Relaxed point defects in V4GaC3 (P63/mmc)

Each is one defect in a periodic cell, named by the atoms that it adds and removes. Nearby atoms may have rearranged, and its site needn't be the most stable one. Unless it was free, the lattice is the bulk crystal's, which may come from another functional.

One interstitial C atom (C43Ga14V56), relaxed in r2SCAN with the lattice free:
113
Lattice="5.8495 5.0658 0 1.4624 -7.5987 0 0 0 -22.4223" pbc="T T T"
V 1.465 -5.911 -21.199
V 2.926 -3.379 -21.189
V 5.85 -3.378 -21.199
V 1.463 -0.847 -21.199
V 4.388 -0.847 -21.193
V 2.924 1.688 -21.193
V 5.852 1.688 -21.193
C 1.464 -4.224 -19.984
C 4.389 -4.222 -19.984
C 2.925 -1.69 -19.984
C 5.852 -1.69 -19.986
C 1.462 0.842 -19.986
C 4.388 0.843 -19.982
C 5.85 3.377 -19.986
V 2.925 -5.067 -18.934
V 1.463 -2.534 -18.934
V 4.389 -2.535 -18.934
V 0.001 -0.001 -18.936
V 2.926 -0.002 -18.935
V 5.851 -0.001 -18.935
V 4.388 2.532 -18.935
Ga 1.464 -5.912 -16.822
Ga 2.926 -3.379 -16.822
Ga 5.851 -3.378 -16.822
Ga 1.463 -0.845 -16.822
Ga 4.388 -0.846 -16.822
Ga 2.926 1.688 -16.822
Ga 5.851 1.687 -16.822
V 2.925 -5.067 -14.711
V 1.463 -2.534 -14.711
V 4.389 -2.535 -14.711
V 0.001 -0.001 -14.709
V 2.926 -0.002 -14.709
V 5.851 -0.001 -14.709
V 4.388 2.532 -14.709
C 1.464 -4.224 -13.661
C 4.389 -4.222 -13.661
C 2.925 -1.69 -13.661
C 5.852 -1.69 -13.659
C 1.462 0.842 -13.659
C 4.388 0.843 -13.663
C 5.85 3.377 -13.659
V 2.926 -3.379 -12.456
V 4.388 -0.847 -12.452
V 2.924 1.688 -12.452
V 5.852 1.688 -12.452
V 1.465 -5.911 -12.446
V 5.85 -3.378 -12.446
V 1.463 -0.847 -12.446
C 2.925 -5.07 -11.224
C 1.461 -2.532 -11.224
C 4.391 -2.534 -11.224
C 0.001 -0.001 -11.208
C 2.924 -0.001 -11.224
C 5.851 -0.003 -11.224
C 4.389 2.533 -11.224
V 1.467 -4.209 -10.001
V 4.374 -4.227 -10.001
V 2.936 -1.7 -10.001
V 5.858 -1.692 -9.969
V 1.458 0.838 -9.969
V 4.388 0.843 -10.014
V 5.849 3.383 -9.969
C 1.464 -5.909 -8.755
C 2.926 -3.379 -8.808
C 5.848 -3.379 -8.755
C 1.466 -0.847 -8.755
C 4.397 -0.846 -8.799
C 2.921 1.68 -8.799
C 5.846 1.695 -8.799
V 2.934 -5.049 -7.752
V 1.475 -2.55 -7.752
V 4.369 -2.536 -7.752
V 2.95 -0.005 -7.751
V 5.842 0.022 -7.751
V 4.372 2.512 -7.751
V 0.001 -0.001 -7.59
Ga 1.515 -4.28 -5.611
Ga 4.412 -4.149 -5.611
Ga 2.851 -1.706 -5.611
Ga 5.596 -1.546 -5.611
C 0.001 -0.001 -5.611
Ga 4.388 0.843 -5.611
Ga 1.715 0.992 -5.611
Ga 5.854 3.083 -5.611
V 0.001 -0.001 -3.632
V 2.934 -5.049 -3.471
V 1.475 -2.55 -3.471
V 4.369 -2.536 -3.471
V 2.95 -0.005 -3.471
V 5.842 0.022 -3.471
V 4.372 2.512 -3.471
C 1.464 -5.909 -2.468
C 5.848 -3.379 -2.468
C 1.466 -0.847 -2.468
C 2.926 -3.379 -2.415
C 4.397 -0.846 -2.424
C 2.921 1.68 -2.424
C 5.846 1.695 -2.424
V 5.858 -1.692 -1.253
V 1.458 0.838 -1.253
V 5.849 3.383 -1.253
V 1.467 -4.209 -1.222
V 4.374 -4.227 -1.222
V 2.936 -1.7 -1.222
V 4.388 0.843 -1.209
C 2.925 -5.07 0.002
C 1.461 -2.532 0.002
C 4.391 -2.534 0.002
C 0.001 -0.001 -0.015
C 2.924 -0.001 0.001
C 5.851 -0.003 0.001
C 4.389 2.533 0.001
